Relaxed structures: TaB2 on InGaAs2(110)

The contact is strained to fit the semiconductor's face, in one or more orientations, and the learned potential PET-MAD chose the terminations. DFT then relaxed each cell, with the semiconductor's middle held.

A periodic cell with two interfaces (As54B96Ga27In25Ta59), relaxed in r2SCAN:
261
Lattice="0 5.9201 0 -16.6166 0 0 -4.8044 1.0858 42.6414" pbc="T T T"
As -14.539 1.363 1.038
As -10.385 1.363 1.038
As -6.231 1.363 1.038
As -2.077 1.363 1.038
Ga -16.617 5.92 1.038
Ga -12.462 5.92 1.038
Ga -8.308 5.92 1.038
Ga -4.154 5.92 1.038
In -14.54 2.96 3.116
In -10.385 2.96 3.116
In -6.231 2.96 3.116
In -2.077 2.96 3.116
As -16.617 4.557 3.116
As -12.462 4.557 3.116
As -8.308 4.557 3.116
As -4.154 4.557 3.116
As -14.54 1.363 5.193
As -10.385 1.363 5.193
As -6.231 1.363 5.193
As -2.077 1.363 5.193
Ga -16.617 5.92 5.193
Ga -12.462 5.92 5.193
Ga -8.308 5.92 5.193
Ga -4.154 5.92 5.193
In -14.563 3.043 7.211
As -8.34 4.53 7.214
In -10.405 2.933 7.298
In -2.076 2.917 7.311
In -6.231 2.973 7.292
As -4.127 4.533 7.254
As -16.655 4.593 7.272
As -12.461 4.58 7.251
Ga -12.554 6.031 9.245
As -6.241 1.237 9.272
As -14.565 1.518 9.318
Ga -8.329 5.876 9.27
Ga -4.175 5.857 9.338
Ga -16.574 6.031 9.289
As -10.427 1.342 9.404
As -2.088 1.362 9.45
As -8.187 4.233 11.06
In -10.512 3.135 11.324
As -4.318 4.378 11.315
As -12.552 4.767 11.321
In -2.018 3.192 11.353
As -16.552 4.797 11.395
In -6.178 2.474 11.547
In -14.554 3.072 11.453
In -7.814 4.799 13.533
Ga -12.548 5.659 13.621
As -14.212 1.657 13.746
Ga -4.742 4.785 13.704
Ga -16.614 5.746 13.696
As -4.594 1.547 13.851
As -7.999 1.637 13.854
As -18.15 2.936 13.921
As -10.944 3.007 13.93
Ta -11.913 1.526 15.769
Ta -9.096 3.03 15.805
Ta -3.545 3.013 15.781
Ta -11.872 4.502 15.845
Ta -14.668 5.934 15.847
Ta -17.428 1.501 15.862
Ta -6.311 1.548 15.883
Ta -14.655 3.028 15.873
Ta -17.409 4.481 15.859
Ta -6.304 4.494 15.909
Ta -9.068 6.014 15.87
Ta -3.563 5.991 15.871
B -15.577 1.528 17.416
B -13.721 1.532 17.414
B -10.057 1.55 17.4
B -8.182 1.549 17.428
B -4.457 1.542 17.431
B -2.612 1.542 17.427
B -18.33 3.011 17.443
B -16.48 3.005 17.427
B -12.826 3.008 17.394
B -10.952 3.016 17.397
B -7.263 3.023 17.419
B -5.375 3.02 17.427
B -13.708 4.495 17.423
B -10.059 4.504 17.405
B -8.172 4.505 17.416
B -4.469 4.497 17.427
B -2.618 4.489 17.427
B -18.343 5.966 17.449
B -16.475 5.966 17.443
B -12.832 5.976 17.407
B -10.946 5.987 17.391
B -7.277 5.987 17.423
B -5.367 5.982 17.428
B -15.593 4.494 17.452
Ta -17.406 1.536 19.11
Ta -11.878 1.54 19.068
Ta -6.327 1.539 19.086
Ta -14.653 3.009 19.099
Ta -9.104 3.026 19.085
Ta -3.555 3.02 19.108
Ta -17.399 4.493 19.125
Ta -11.88 4.499 19.082
Ta -6.334 4.499 19.099
Ta -14.65 5.98 19.108
Ta -9.113 5.988 19.086
Ta -3.557 5.979 19.115
B -13.722 1.538 20.75
B -10.026 1.543 20.735
B -8.187 1.543 20.74
B -12.793 3.02 20.737
B -10.959 3.022 20.73
B -7.257 3.023 20.743
B -13.723 4.5 20.744
B -10.026 4.503 20.736
B -8.186 4.505 20.739
B -12.793 5.98 20.736
B -10.956 5.983 20.732
B -7.257 5.985 20.739
B -5.42 5.984 20.747
B -15.557 1.539 20.77
B -4.481 1.54 20.756
B -2.646 1.54 20.756
B -18.328 3.017 20.767
B -16.494 3.017 20.768
B -5.41 3.02 20.751
B -15.556 4.498 20.769
B -4.486 4.503 20.756
B -2.645 4.496 20.756
B -18.326 5.978 20.763
B -16.487 5.978 20.766
Ta -17.411 1.542 22.441
Ta -11.872 1.544 22.391
Ta -6.345 1.541 22.399
Ta -14.624 3.02 22.415
Ta -9.099 3.026 22.403
Ta -3.577 3.021 22.422
Ta -17.418 4.499 22.444
Ta -11.876 4.499 22.403
Ta -6.336 4.504 22.409
Ta -14.65 5.979 22.428
Ta -9.108 5.984 22.416
Ta -3.549 5.98 22.419
B -19.261 1.543 24.089
B -15.559 1.544 24.09
B -13.712 1.543 24.086
B -10.023 1.545 24.083
B -8.188 1.546 24.081
B -4.493 1.542 24.076
B -18.329 3.021 24.113
B -16.488 3.021 24.109
B -12.782 3.022 24.073
B -10.953 3.021 24.086
B -7.267 3.022 24.074
B -5.422 3.021 24.066
B -19.261 4.499 24.091
B -15.558 4.498 24.087
B -13.712 4.502 24.081
B -10.022 4.5 24.081
B -8.188 4.5 24.079
B -4.495 4.501 24.075
B -18.333 5.98 24.102
B -16.485 5.981 24.106
B -12.783 5.981 24.069
B -10.953 5.982 24.07
B -7.261 5.983 24.061
B -5.42 5.981 24.065
Ta -11.864 1.543 25.716
Ta -6.34 1.548 25.699
Ta -14.627 3.023 25.726
Ta -9.109 3.024 25.745
Ta -3.566 3.022 25.721
Ta -11.86 4.499 25.724
Ta -6.343 4.498 25.706
Ta -14.623 5.984 25.723
Ta -9.1 5.98 25.736
Ta -3.591 5.978 25.712
Ta -17.411 1.54 25.775
Ta -17.403 4.5 25.783
B -19.267 1.535 27.378
B -15.558 1.543 27.42
B -13.663 1.539 27.395
B -8.198 1.528 27.447
B -4.539 1.532 27.399
B -18.379 3.021 27.436
B -16.446 3.021 27.437
B -12.736 3.02 27.413
B -10.917 3.023 27.39
B -7.285 3.025 27.368
B -5.463 3.022 27.396
B -19.271 4.5 27.384
B -15.555 4.501 27.416
B -13.667 4.504 27.398
B -4.541 4.502 27.403
B -18.365 5.979 27.427
B -16.467 5.986 27.444
B -12.782 5.983 27.393
B -10.905 5.982 27.409
B -7.304 5.98 27.395
B -5.433 5.981 27.37
B -10.007 1.528 27.455
B -10.006 4.517 27.459
B -8.196 4.517 27.456
Ta -14.578 3.02 28.919
Ta -3.605 3.002 28.897
Ta -3.584 5.976 28.949
Ta -17.426 1.546 29.017
Ta -11.794 1.509 28.991
Ta -6.43 1.514 28.957
Ta -9.096 3.015 29.027
Ta -17.399 4.496 29.023
Ta -11.798 4.528 28.985
Ta -6.416 4.531 28.968
Ta -14.591 5.985 28.951
Ga -9.194 5.992 30.104
As -19.312 4.399 30.82
As -10.982 2.996 30.942
As -7.183 3.022 30.949
As -19.368 1.549 30.966
As -16.088 3.049 30.954
Ga -16.2 6.213 31.123
Ga -13.087 6.163 31.077
Ga -5.463 6.253 31.126
As -8.999 5.826 33.06
In -15.247 3.992 33.421
In -10.887 4.06 33.357
In -7.114 4.06 33.391
In -19.323 4.335 33.445
As -13.081 5.484 33.399
As -4.99 5.619 33.438
As -17.13 5.765 33.413
Ga -8.995 0.99 35.302
As -19.354 2.48 35.314
Ga -13.068 1.042 35.371
Ga -17.235 1.155 35.444
Ga -4.872 1.157 35.402
As -15.134 2.392 35.428
As -11.016 2.408 35.374
As -6.971 2.425 35.399
In -19.344 4.046 37.449
In -15.19 4.046 37.449
In -11.036 4.046 37.449
In -6.881 4.046 37.449
As -17.267 5.643 37.449
As -13.113 5.643 37.449
As -8.958 5.643 37.449
As -4.804 5.643 37.449
Ga -17.267 1.086 39.526
Ga -13.113 1.086 39.526
Ga -8.958 1.086 39.526
Ga -4.804 1.086 39.526
As -19.344 2.449 39.526
As -15.19 2.449 39.526
As -11.036 2.449 39.526
As -6.881 2.449 39.526
In -19.344 4.046 41.603
In -15.19 4.046 41.603
In -11.036 4.046 41.603
In -6.881 4.046 41.603
As -17.267 5.643 41.603
As -13.113 5.643 41.603
As -8.958 5.643 41.603
As -4.804 5.643 41.603

A periodic cell with two interfaces (As51B89Ga24In20Ta54), relaxed in r2SCAN:
238
Lattice="8.3083 5.9201 0 -8.3083 5.9201 0 4.8451 -1.2508 38.8539" pbc="T T T"
As 2.077 1.363 1.038
Ga -4.154 5.92 1.038
Ga 0 5.92 1.038
Ga 4.154 5.92 1.038
Ga 8.308 5.92 1.038
As -2.077 7.283 1.038
As 2.077 7.283 1.038
As 6.231 7.283 1.038
In -2.077 2.96 3.116
In 2.077 2.96 3.116
As -4.154 4.557 3.116
As 0 4.557 3.116
As 4.154 4.557 3.116
In -2.077 8.88 3.116
In 2.077 8.88 3.116
As 0 10.478 3.116
As 2.077 1.363 5.193
Ga -4.154 5.92 5.193
Ga 0 5.92 5.193
Ga 4.154 5.92 5.193
Ga 8.308 5.92 5.193
As -2.077 7.283 5.193
As 2.077 7.283 5.193
As 6.231 7.283 5.193
As 0.303 4.64 7.243
In -2.138 8.989 7.217
As 0.095 10.41 7.199
In 2.324 2.882 7.345
As 4.178 4.739 7.32
In 2.352 8.787 7.375
As -4.435 5.046 7.46
As 5.604 7.416 7.563
In -2.097 3.995 7.69
Ga 7.559 6.338 8.518
Ga -4.571 6.826 9.461
Ga 0.738 5.411 9.566
As 2.136 7.324 9.627
As -2.318 7.745 9.602
Ga 2.662 3.324 10.134
As -2.132 4.154 10.401
As 5.478 5.463 10.383
As 1.79 10.559 10.423
As -0.038 1.506 10.561
Ta 3.148 5.816 11.733
Ta 2.276 1.083 11.814
Ta 5.046 3.156 11.751
Ta 0.325 3.861 11.767
Ta 7.828 5.099 11.836
Ta -1.477 6.442 11.757
Ta 5.925 7.797 11.844
Ta 1.343 8.38 11.835
Ta -4.242 4.481 11.865
B 2.691 3.469 12.518
B 0.83 6.102 12.497
B -3.751 6.749 12.532
B 3.647 8.1 12.547
B -0.942 8.743 12.504
B 5.477 5.454 12.592
B 1.79 10.677 12.629
B -1.893 4.187 12.65
B 3.639 2.161 13.418
B 6.395 4.121 13.437
B 1.785 4.794 13.405
B 4.526 6.764 13.447
B -0.077 7.408 13.433
B 0.854 0.161 13.46
B -1.007 2.833 13.451
B -2.823 5.485 13.461
B 2.708 9.373 13.481
Ta 1.326 2.5 14.324
Ta 6.863 6.447 14.332
Ta 2.218 7.076 14.347
Ta -2.357 7.755 14.346
Ta -3.291 3.164 14.368
Ta 4.075 4.453 14.357
Ta -0.491 5.135 14.377
Ta -5.12 5.779 14.385
Ta 0.373 9.715 14.39
B 3.635 2.16 15.217
B -0.978 2.817 15.217
B 6.395 4.138 15.227
B 1.774 4.788 15.22
B -2.818 5.46 15.243
B 9.172 6.115 15.218
B 4.543 6.768 15.226
B -0.068 7.42 15.232
B 2.699 9.394 15.254
B -0.06 1.51 16.096
B 2.696 3.469 16.085
B -1.9 4.148 16.116
B 5.477 5.459 16.091
B 0.862 6.1 16.113
B -3.747 6.781 16.108
B 3.62 8.074 16.109
B -0.995 8.742 16.11
B 1.782 10.714 16.122
Ta 2.229 1.173 16.99
Ta 5.006 3.151 16.991
Ta 0.381 3.797 16.998
Ta -4.215 4.472 17.003
Ta 7.797 5.139 16.985
Ta 3.176 5.781 16.991
Ta -1.427 6.449 17.006
Ta 5.941 7.761 16.994
Ta 1.313 8.401 17.007
B 2.703 3.476 17.846
B 5.483 5.46 17.85
B -0.059 1.51 17.855
B -1.909 4.143 17.861
B 0.863 6.109 17.863
B -3.758 6.774 17.858
B 3.635 8.084 17.859
B -0.996 8.744 17.859
B 1.783 10.714 17.863
B 3.626 2.165 18.738
B -0.985 2.819 18.748
B 6.396 4.143 18.742
B 1.783 4.79 18.741
B -2.827 5.46 18.749
B 9.171 6.114 18.745
B 4.55 6.768 18.743
B -0.069 7.423 18.749
B 2.707 9.398 18.746
Ta 1.32 2.5 19.589
Ta 4.091 4.462 19.592
Ta -0.539 5.119 19.605
Ta -5.124 5.787 19.606
Ta 6.86 6.449 19.605
Ta 2.26 7.088 19.601
Ta -2.372 7.755 19.601
Ta 5.006 9.072 19.606
Ta 0.391 9.725 19.598
B 3.628 2.163 20.487
B -0.982 2.818 20.498
B 6.396 4.146 20.491
B 1.776 4.793 20.49
B -2.819 5.46 20.501
B 9.17 6.112 20.488
B 4.556 6.772 20.492
B -0.074 7.426 20.49
B 2.706 9.404 20.488
B 4.562 0.848 21.376
B -0.051 1.509 21.369
B 7.309 2.821 21.367
B 2.705 3.484 21.362
B -1.901 4.136 21.384
B 10.099 4.8 21.36
B 5.469 5.456 21.368
B 0.841 6.107 21.367
B 3.629 8.087 21.366
Ta 2.266 1.185 22.243
Ta 4.982 3.143 22.242
Ta 0.406 3.794 22.246
Ta -4.184 4.484 22.246
Ta 3.146 5.782 22.233
Ta 1.285 8.418 22.219
Ta 7.782 5.131 22.255
Ta -1.448 6.451 22.277
Ta 5.965 7.766 22.27
B -0.052 1.51 23.145
B 7.304 2.806 23.147
B 2.709 3.489 23.15
B 10.088 4.796 23.13
B 5.476 5.451 23.134
B 3.627 8.086 23.12
B 4.569 0.843 23.176
B -1.893 4.154 23.177
B 0.823 6.105 23.16
B -0.938 2.858 24.025
B 6.361 4.094 23.986
B 9.213 6.125 23.995
B 4.524 6.756 24.008
B 2.721 9.426 24.001
B 3.649 2.152 24.051
B 1.751 4.814 24.068
B -2.803 5.437 24.093
B -0.071 7.448 24.073
Ta 2.234 7.122 24.717
Ta 3.206 -0.147 24.824
Ta 1.361 2.542 24.808
Ta 8.709 3.817 24.751
Ta 4.069 4.448 24.817
Ta 6.895 6.412 24.784
Ta 4.97 9.071 24.821
Ta 5.921 1.761 24.913
Ta -0.531 5.152 24.869
As -1.106 2.715 26.241
As 6.417 4.003 26.238
As 9.262 6.178 26.235
As 4.604 6.761 26.218
As 2.55 9.3 26.233
As 2.802 3.51 26.874
As 4.226 0.89 27.017
Ga 2.155 6.133 27.133
As -1.514 6.316 27.172
Ga -3.298 4.395 27.263
Ga 0.495 4.268 27.45
Ga 7.685 5.192 28.177
In 2.714 7.523 29.339
In 3.012 1.976 29.491
As 8.997 3.434 29.462
As 5.009 3.615 29.459
In 6.859 7.444 29.48
As 4.823 9.144 29.463
In 6.915 1.841 29.587
As 0.607 3.166 29.64
As 2.789 0.149 31.472
As -1.388 6.017 31.546
Ga -3.471 4.647 31.556
Ga 0.693 4.685 31.612
Ga 4.86 4.657 31.627
Ga 9.008 4.673 31.593
As 2.765 6.054 31.557
As 6.916 6.011 31.672
In 2.768 1.709 33.661
In 6.922 1.709 33.661
As 0.691 3.307 33.661
As 4.845 3.307 33.661
As 8.999 3.307 33.661
In 2.768 7.629 33.661
In 6.922 7.629 33.661
As 4.845 9.227 33.661
As 2.768 0.112 35.738
Ga -3.463 4.669 35.738
Ga 0.691 4.669 35.738
Ga 4.845 4.669 35.738
Ga 8.999 4.669 35.738
As -1.386 6.032 35.738
As 2.768 6.032 35.738
As 6.922 6.032 35.738
In 2.768 1.709 37.815
In 6.922 1.709 37.815
As 0.691 3.307 37.815
As 4.845 3.307 37.815
As 8.999 3.307 37.815
In 2.768 7.629 37.815
In 6.922 7.629 37.815
As 4.845 9.227 37.815

A periodic cell with two interfaces (As25B48Ga11In11Ta24), relaxed in r2SCAN:
119
Lattice="0 5.9201 0 -8.3083 0 0 3.2668 -0.7788 38.0871" pbc="T T T"
Ga -4.154 0 1.038
Ga 0 0 1.038
As -6.231 1.363 1.038
As -2.077 1.363 1.038
In -6.231 2.96 3.116
In -2.077 2.96 3.116
As -4.154 4.557 3.116
As 0 4.557 3.116
Ga -4.154 0 5.193
Ga 0 0 5.193
As -6.231 1.363 5.193
As -2.077 1.363 5.193
As -4.169 4.361 7.066
In -2.03 2.915 7.326
In -6.283 2.877 7.358
As 0.01 4.59 7.376
Ga -4.187 0.004 8.829
Ga 0.004 0.178 9.397
As -2.248 1.351 9.443
As -6.05 1.389 9.534
In -4.023 1.809 11.481
As -4.275 4.61 11.746
As -0.109 3.07 11.841
As -0.031 -0.059 11.91
B -1.28 0.06 13.506
B -1.279 3.033 13.498
B -5.423 4.521 13.461
B -5.362 1.553 13.671
Ta -3.55 0.063 13.988
Ta 0.632 1.546 13.988
Ta -3.546 3.048 14.023
Ta 0.634 4.506 14.042
B -5.898 0.065 14.226
B -1.766 1.545 14.203
B -5.897 3.039 14.192
B -1.759 4.51 14.233
B 1.335 0.067 15.688
B -2.809 1.549 15.682
B 1.336 3.029 15.681
B -2.821 4.515 15.673
Ta -1.022 0.07 16.09
Ta -5.179 1.551 16.066
Ta -1.02 3.026 16.086
Ta -5.184 4.51 16.073
B -3.375 0.073 16.412
B 0.783 1.548 16.412
B -3.374 3.028 16.412
B 0.783 4.51 16.433
B -4.468 0.069 17.811
B -0.308 1.548 17.81
B -4.468 3.029 17.808
B -0.315 4.51 17.808
Ta 1.492 0.07 18.187
Ta -2.67 1.549 18.196
Ta 1.494 3.022 18.182
Ta -2.672 4.514 18.184
B -0.851 0.07 18.549
B -0.851 3.026 18.54
B -5.007 4.509 18.536
B -5.01 1.548 18.558
B -1.944 0.069 19.937
B -6.094 1.549 19.946
B -1.94 3.028 19.93
B -6.094 4.506 19.931
Ta -4.292 0.065 20.314
Ta -0.133 1.554 20.297
Ta -4.292 3.031 20.297
Ta -0.13 4.505 20.273
B 1.675 0.067 20.669
B -2.476 1.546 20.671
B 1.668 3.03 20.667
B -2.487 4.51 20.661
B 0.572 0.067 22.051
B -3.572 1.555 22.062
B 0.572 3.028 22.073
B -3.577 4.509 22.075
Ta -1.769 0.068 22.406
Ta -5.926 1.553 22.412
Ta -1.773 3.035 22.389
Ta -5.931 4.511 22.42
B -4.133 0.074 22.773
B 0.006 1.542 22.778
B -4.153 3.034 22.767
B -0.002 4.51 22.768
B -5.221 0.079 24.186
B -1.054 1.557 24.325
B -5.205 3.025 24.32
Ta 0.707 0.061 24.427
Ta -3.418 1.571 24.429
Ta 0.721 3.027 24.428
B -1.049 4.507 24.415
Ta -3.431 4.515 24.461
B -1.655 3.03 24.846
B -5.719 1.545 24.934
B -5.768 4.513 24.899
B -1.594 0.083 24.992
As -2.784 0.266 26.688
As 1.544 1.066 26.676
Ga -5.097 5.09 26.904
As -0.842 4.018 28.522
In -2.741 2.257 28.736
As -4.968 3.7 28.893
In 1.092 2.384 28.957
As 1.178 0.544 30.815
As -2.911 0.603 30.796
Ga -0.901 5.047 30.755
Ga -4.991 5.193 30.846
In -2.964 2.181 32.894
In 1.19 2.181 32.894
As -5.041 3.779 32.894
As -0.887 3.779 32.894
As -2.964 0.584 34.972
As 1.19 0.584 34.972
Ga -5.041 5.141 34.972
Ga -0.887 5.141 34.972
In -2.964 2.181 37.049
In 1.19 2.181 37.049
As -5.041 3.779 37.049
As -0.887 3.779 37.049
